Relaxed structures from a DFT study of Al(CH3CH(CH2)CH3)Cl adsorbed on Al/Sc-terminated Al3Sc(111)

They can include metastable forms and reference structures, such as a clean host or a free molecule. Learned potentials proposed many of the starting structures, and made any amorphous part.

A slab (Al49C4ClH9Sc16), relaxed in rev-vdW-DF2 with the first 32 atoms held:
79
Lattice="11.5808 0 0 -5.7904 10.0292 0 0 0 27.5" pbc="T T F"
Sc 0 0 6
Al 2.895 0 6
Sc 5.79 0 6
Al 8.686 0 6
Al -1.448 2.507 6
Al 1.448 2.507 6
Al 4.343 2.507 6
Al 7.238 2.507 6
Sc -2.895 5.015 6
Al 0 5.015 6
Sc 2.895 5.015 6
Al 5.79 5.015 6
Al -4.343 7.522 6
Al -1.448 7.522 6
Al 1.448 7.522 6
Al 4.343 7.522 6
Al 1.448 0.836 8.364
Al 4.343 0.836 8.364
Al 7.238 0.836 8.364
Al 10.133 0.836 8.364
Sc 0 3.343 8.364
Al 2.895 3.343 8.364
Sc 5.79 3.343 8.364
Al 8.686 3.343 8.364
Al -1.448 5.85 8.364
Al 1.448 5.85 8.364
Al 4.343 5.85 8.364
Al 7.238 5.85 8.364
Sc -2.895 8.358 8.364
Al 0 8.358 8.364
Sc 2.895 8.358 8.364
Al 5.79 8.358 8.364
Sc 2.883 1.671 10.708
Sc 8.693 1.667 10.695
Sc -0.004 6.69 10.709
Sc 5.783 6.689 10.719
Al -0.002 1.71 10.767
Al 5.776 1.689 10.755
Al -1.446 4.185 10.786
Al 1.402 4.163 10.775
Al 4.355 4.16 10.764
Al 7.21 4.166 10.807
Al -2.894 6.696 10.795
Al 2.888 6.721 10.765
Al -4.321 9.178 10.764
Al -1.485 9.173 10.781
Al 1.461 9.181 10.764
Al 4.309 9.173 10.768
Sc 0.001 0.007 13.057
Sc 5.786 0.01 13.103
Al 7.304 2.411 13.104
Sc 2.881 5.022 13.067
Al -1.384 2.506 13.173
Al 4.355 2.538 13.175
Al 0.009 4.992 13.212
Al 5.72 5.107 13.191
Al 4.303 7.549 13.244
Al -4.321 7.588 13.179
Al -1.455 7.557 13.225
Al -2.903 10.019 13.237
Al 2.897 9.984 13.202
Al 1.438 2.518 13.264
Sc 8.657 5.004 13.266
Al 1.451 7.542 13.252
Al 6.756 3.803 15.248
H 6.329 0.58 15.463
Cl 8.622 4.971 15.889
H 4.716 0.578 16.27
C 5.801 0.52 16.442
H 8.329 1.674 16.527
H 4.763 3.05 16.659
C 5.85 3.05 16.848
H 0.247 9.565 16.873
C 6.303 1.658 17.337
C 7.822 1.575 17.505
H 6.028 3.792 17.648
H 8.126 0.608 17.934
H 8.202 2.375 18.157
H 5.846 1.496 18.333

A slab (Al49C4ClH9Sc16), relaxed in rev-vdW-DF2 with the first 32 atoms held:
79
Lattice="11.5808 0 0 -5.7904 10.0292 0 0 0 27.5" pbc="T T F"
Sc 0 0 6
Al 2.895 0 6
Sc 5.79 0 6
Al 8.686 0 6
Al -1.448 2.507 6
Al 1.448 2.507 6
Al 4.343 2.507 6
Al 7.238 2.507 6
Sc -2.895 5.015 6
Al 0 5.015 6
Sc 2.895 5.015 6
Al 5.79 5.015 6
Al -4.343 7.522 6
Al -1.448 7.522 6
Al 1.448 7.522 6
Al 4.343 7.522 6
Al 1.448 0.836 8.364
Al 4.343 0.836 8.364
Al 7.238 0.836 8.364
Al 10.133 0.836 8.364
Sc 0 3.343 8.364
Al 2.895 3.343 8.364
Sc 5.79 3.343 8.364
Al 8.686 3.343 8.364
Al -1.448 5.85 8.364
Al 1.448 5.85 8.364
Al 4.343 5.85 8.364
Al 7.238 5.85 8.364
Sc -2.895 8.358 8.364
Al 0 8.358 8.364
Sc 2.895 8.358 8.364
Al 5.79 8.358 8.364
Sc 2.898 1.668 10.704
Sc 8.677 1.673 10.702
Sc -0.001 6.692 10.701
Sc 5.794 6.687 10.703
Al -0.002 1.711 10.769
Al 5.785 1.715 10.78
Al -1.451 4.164 10.752
Al 1.441 4.17 10.797
Al 4.34 4.181 10.81
Al 7.206 4.167 10.793
Al -2.898 6.709 10.773
Al 2.896 6.704 10.811
Al -4.311 9.176 10.761
Al -1.474 9.182 10.765
Al 1.469 9.196 10.756
Al 4.312 9.177 10.765
Sc -5.783 10.023 13.048
Sc 5.793 0.005 13.069
Al -0.033 4.917 13.077
Sc -2.884 5.017 13.131
Al -1.438 2.492 13.217
Al 1.425 2.455 13.204
Al 4.381 2.508 13.215
Al 5.809 4.983 13.209
Al -4.317 7.546 13.233
Al -1.445 7.538 13.175
Al 1.487 7.605 13.183
Al 4.369 7.566 13.198
Al 2.901 10.024 13.23
Al 7.234 2.512 13.273
Sc 2.872 5.027 13.292
Al -2.896 10.001 13.252
Al 0.872 6.059 15.278
H -1.953 4.852 15.399
Cl 2.822 5.06 15.92
H -1.896 7.349 15.923
H 8.053 5.511 16.022
C -2.471 5.314 16.27
C -1.749 6.588 16.717
C -0.24 6.356 16.898
H -2.451 4.542 17.057
H 0.214 7.223 17.415
H -0.065 5.487 17.562
H -3.474 7.318 17.845
C -2.397 7.138 17.992
H -1.931 8.088 18.292
H -2.282 6.426 18.825

A slab (Al49C4ClH9Sc16), relaxed in rev-vdW-DF2 with the first 32 atoms held:
79
Lattice="11.5808 0 0 -5.7904 10.0292 0 0 0 27.5" pbc="T T F"
Sc 0 0 6
Al 2.895 0 6
Sc 5.79 0 6
Al 8.686 0 6
Al -1.448 2.507 6
Al 1.448 2.507 6
Al 4.343 2.507 6
Al 7.238 2.507 6
Sc -2.895 5.015 6
Al 0 5.015 6
Sc 2.895 5.015 6
Al 5.79 5.015 6
Al -4.343 7.522 6
Al -1.448 7.522 6
Al 1.448 7.522 6
Al 4.343 7.522 6
Al 1.448 0.836 8.364
Al 4.343 0.836 8.364
Al 7.238 0.836 8.364
Al 10.133 0.836 8.364
Sc 0 3.343 8.364
Al 2.895 3.343 8.364
Sc 5.79 3.343 8.364
Al 8.686 3.343 8.364
Al -1.448 5.85 8.364
Al 1.448 5.85 8.364
Al 4.343 5.85 8.364
Al 7.238 5.85 8.364
Sc -2.895 8.358 8.364
Al 0 8.358 8.364
Sc 2.895 8.358 8.364
Al 5.79 8.358 8.364
Sc 2.882 1.67 10.695
Sc 8.685 1.673 10.717
Sc -0.004 6.688 10.708
Sc 5.786 6.698 10.708
Al -0.005 1.71 10.768
Al 5.788 1.7 10.805
Al -1.424 4.171 10.758
Al 1.419 4.171 10.77
Al 4.356 4.185 10.758
Al 7.204 4.177 10.764
Al -2.894 6.733 10.77
Al 2.887 6.73 10.789
Al -4.321 9.18 10.76
Al -1.454 9.187 10.79
Al 1.442 9.19 10.793
Al 4.306 9.178 10.771
Al 4.233 2.507 13.089
Sc -2.886 5.023 13.059
Sc 2.9 5.012 13.115
Sc 5.786 10.024 13.057
Al -1.402 2.541 13.224
Al 1.407 2.513 13.218
Al 7.366 2.514 13.191
Al -0.004 5.001 13.25
Al 5.796 4.993 13.178
Al -4.329 7.531 13.249
Al -1.475 7.517 13.22
Al 1.474 7.522 13.224
Al -2.946 9.979 13.169
Al 2.926 9.972 13.183
Sc 5.785 0.035 13.274
Al 4.336 7.526 13.256
Al 5.708 2.314 15.235
H 3.138 4.149 15.475
Cl 5.713 0.122 15.9
H 3.779 5.601 16.331
C 3.276 4.629 16.468
H 6.003 4.452 16.614
C 5.527 3.477 16.828
H 2.274 4.813 16.882
H 3.578 2.737 17.438
C 4.103 3.709 17.375
H 6.146 2.997 17.608
C 4.159 4.301 18.788
H 4.674 5.275 18.776
H 3.149 4.456 19.199
H 4.708 3.637 19.472

A slab (Al49C4ClH9Sc16), relaxed in rev-vdW-DF2 with the first 32 atoms held:
79
Lattice="11.5808 0 0 -5.7904 10.0292 0 0 0 27.5" pbc="T T F"
Sc 0 0 6
Al 2.895 0 6
Sc 5.79 0 6
Al 8.686 0 6
Al -1.448 2.507 6
Al 1.448 2.507 6
Al 4.343 2.507 6
Al 7.238 2.507 6
Sc -2.895 5.015 6
Al 0 5.015 6
Sc 2.895 5.015 6
Al 5.79 5.015 6
Al -4.343 7.522 6
Al -1.448 7.522 6
Al 1.448 7.522 6
Al 4.343 7.522 6
Al 1.448 0.836 8.364
Al 4.343 0.836 8.364
Al 7.238 0.836 8.364
Al 10.133 0.836 8.364
Sc 0 3.343 8.364
Al 2.895 3.343 8.364
Sc 5.79 3.343 8.364
Al 8.686 3.343 8.364
Al -1.448 5.85 8.364
Al 1.448 5.85 8.364
Al 4.343 5.85 8.364
Al 7.238 5.85 8.364
Sc -2.895 8.358 8.364
Al 0 8.358 8.364
Sc 2.895 8.358 8.364
Al 5.79 8.358 8.364
Sc 2.883 1.668 10.703
Sc 8.685 1.669 10.702
Al 7.214 4.186 10.748
Sc -0.01 6.68 10.702
Sc 5.787 6.691 10.701
Al -0.003 1.7 10.767
Al 5.78 1.679 10.796
Al -1.434 4.167 10.768
Al 1.408 4.157 10.767
Al 4.364 4.163 10.765
Al -2.899 6.717 10.789
Al 2.888 6.722 10.773
Al -4.319 9.177 10.772
Al -1.453 9.191 10.813
Al 1.451 9.185 10.808
Al 4.326 9.17 10.757
Al 7.157 2.591 13.079
Sc 2.881 5.011 13.055
Sc 8.678 4.997 13.113
Sc 5.788 10.023 13.073
Al -1.435 2.504 13.173
Al 4.308 2.555 13.185
Al -0.015 4.981 13.244
Al 5.759 5.014 13.211
Al -1.481 7.503 13.226
Al 1.464 7.489 13.19
Al 4.338 7.504 13.238
Al 2.937 9.94 13.172
Al -2.929 9.99 13.208
Sc 5.806 0.012 13.293
Al 1.424 2.509 13.266
Al -4.336 7.526 13.252
Al 7.722 1.228 15.261
H 8.089 4.453 15.442
Cl 5.861 0.062 15.911
H -1.865 4.48 16.227
C 8.632 4.53 16.412
H 6.12 3.347 16.529
H 9.707 2.015 16.665
H 8.392 5.517 16.834
C 8.62 2.006 16.856
C 8.151 3.399 17.327
C 6.632 3.464 17.502
H 8.45 1.27 17.663
H 6.318 4.432 17.921
H 6.267 2.667 18.167
H 8.612 3.58 18.318

A slab (Al49C4ClH9Sc16), relaxed in rev-vdW-DF2 with the first 32 atoms held:
79
Lattice="11.5808 0 0 -5.7904 10.0292 0 0 0 27.5" pbc="T T F"
Sc 0 0 6
Al 2.895 0 6
Sc 5.79 0 6
Al 8.686 0 6
Al -1.448 2.507 6
Al 1.448 2.507 6
Al 4.343 2.507 6
Al 7.238 2.507 6
Sc -2.895 5.015 6
Al 0 5.015 6
Sc 2.895 5.015 6
Al 5.79 5.015 6
Al -4.343 7.522 6
Al -1.448 7.522 6
Al 1.448 7.522 6
Al 4.343 7.522 6
Al 1.448 0.836 8.364
Al 4.343 0.836 8.364
Al 7.238 0.836 8.364
Al 10.133 0.836 8.364
Sc 0 3.343 8.364
Al 2.895 3.343 8.364
Sc 5.79 3.343 8.364
Al 8.686 3.343 8.364
Al -1.448 5.85 8.364
Al 1.448 5.85 8.364
Al 4.343 5.85 8.364
Al 7.238 5.85 8.364
Sc -2.895 8.358 8.364
Al 0 8.358 8.364
Sc 2.895 8.358 8.364
Al 5.79 8.358 8.364
Sc 2.899 1.667 10.704
Sc 8.677 1.673 10.701
Al -1.451 4.163 10.747
Sc -0.002 6.691 10.704
Sc 5.795 6.686 10.703
Al -0.001 1.71 10.768
Al 5.785 1.714 10.779
Al 1.441 4.17 10.796
Al 4.34 4.181 10.809
Al 7.205 4.166 10.79
Al -2.897 6.712 10.772
Al 2.896 6.704 10.812
Al -4.312 9.176 10.76
Al -1.475 9.181 10.768
Al 1.469 9.195 10.755
Al 4.312 9.176 10.766
Sc -5.781 10.021 13.048
Sc 5.794 0.005 13.069
Al -0.033 4.903 13.075
Sc -2.879 5.017 13.116
Al -1.438 2.489 13.213
Al 1.426 2.451 13.202
Al 4.384 2.509 13.213
Al 5.815 4.983 13.217
Al -4.316 7.542 13.238
Al -1.448 7.539 13.184
Al 1.496 7.609 13.183
Al 4.371 7.564 13.198
Al 2.903 10.025 13.231
Al 7.235 2.513 13.268
Sc 2.873 5.024 13.291
Al -2.895 10 13.252
Al 0.871 6.052 15.264
H -2.105 4.746 15.418
Cl 2.82 5.036 15.911
H -2.947 6.13 16.22
C -2.448 5.165 16.392
H -0.164 3.586 16.482
H -0.816 7.352 16.68
H 8.398 4.455 16.802
C -0.261 6.415 16.86
C -1.229 5.301 17.311
C -0.523 3.951 17.462
H 0.457 6.628 17.673
H -1.205 3.187 17.866
H 0.348 4.023 18.13
H -1.619 5.591 18.306
